Relaxed crystal structures

Ta7Sb (F4132), relaxed in r2SCAN:
{"group": "F4_132", "cell": {"a": 10.561}, "sites": [["Ta", "48g", 0.125, -0.0022, 0.2522], ["Ta", "8b", 0.5, 0.5, 0.5], ["Sb", "8a", 0, 0, 0]]}

TaAs (P-6m2), relaxed in r2SCAN:
{"group": "P-6m2", "cell": {"a": 3.407, "c": 3.452}, "sites": [["Ta", "1a", 0, 0, 0], ["As", "1d", "1/3", "2/3", 0.5]]}

TaSb (P-6m2), relaxed in r2SCAN:
{"group": "P-6m2", "cell": {"a": 3.593, "c": 3.758}, "sites": [["Ta", "1a", 0, 0, 0], ["Sb", "1d", "1/3", "2/3", 0.5]]}

HfTa2As2Se (P-6m2), relaxed in r2SCAN:
{"group": "P-6m2", "cell": {"a": 3.448, "c": 10.55}, "sites": [["Hf", "1a", 0, 0, 0], ["Ta", "2g", 0, 0, 0.3341], ["As", "2h", "1/3", "2/3", 0.176], ["Se", "1d", "1/3", "2/3", 0.5]]}

TiTa4MoAs6 (P-6m2), relaxed in r2SCAN:
{"group": "P-6m2", "cell": {"a": 3.405, "c": 20.5}, "sites": [["Ti", "1a", 0, 0, 0], ["Mo", "1b", 0, 0, 0.5], ["Ta", "2g", 0, 0, 0.1668], ["Ta", "2g", 0, 0, 0.3355], ["As", "2h", "1/3", "2/3", 0.0836], ["As", "2h", "1/3", "2/3", 0.2519], ["As", "2h", "1/3", "2/3", 0.4199]]}

HfTa4MoAs6 (P-6m2), relaxed in r2SCAN:
{"group": "P-6m2", "cell": {"a": 3.425, "c": 20.712}, "sites": [["Hf", "1a", 0, 0, 0], ["Mo", "1b", 0, 0, 0.5], ["Ta", "2g", 0, 0, 0.1714], ["Ta", "2g", 0, 0, 0.3378], ["As", "2h", "1/3", "2/3", 0.0901], ["As", "2h", "1/3", "2/3", 0.2554], ["As", "2h", "1/3", "2/3", 0.421]]}

HfTa4MoAs6 (P3m1), relaxed in r2SCAN:
{"group": "P3m1", "cell": {"a": 3.413, "c": 20.806}, "sites": [["Hf", "1a", 0, 0, 0], ["Mo", "1a", 0, 0, 0.1705], ["Ta", "1a", 0, 0, 0.3322], ["Ta", "1a", 0, 0, 0.498], ["Ta", "1a", 0, 0, 0.6639], ["Ta", "1a", 0, 0, 0.8296], ["As", "1b", "1/3", "2/3", 0.0921], ["As", "1b", "1/3", "2/3", 0.2494], ["As", "1b", "1/3", "2/3", 0.4148], ["As", "1b", "1/3", "2/3", 0.5805], ["As", "1b", "1/3", "2/3", 0.7462], ["As", "1b", "1/3", "2/3", 0.9112]]}

HfTa4WAs6 (P3m1), relaxed in r2SCAN:
{"group": "P3m1", "cell": {"a": 3.411, "c": 20.812}, "sites": [["Hf", "1a", 0, 0, 0], ["W", "1a", 0, 0, 0.1706], ["Ta", "1a", 0, 0, 0.3326], ["Ta", "1a", 0, 0, 0.4982], ["Ta", "1a", 0, 0, 0.6641], ["Ta", "1a", 0, 0, 0.8299], ["As", "1b", "1/3", "2/3", 0.092], ["As", "1b", "1/3", "2/3", 0.2495], ["As", "1b", "1/3", "2/3", 0.415], ["As", "1b", "1/3", "2/3", 0.5807], ["As", "1b", "1/3", "2/3", 0.7463], ["As", "1b", "1/3", "2/3", 0.9113]]}
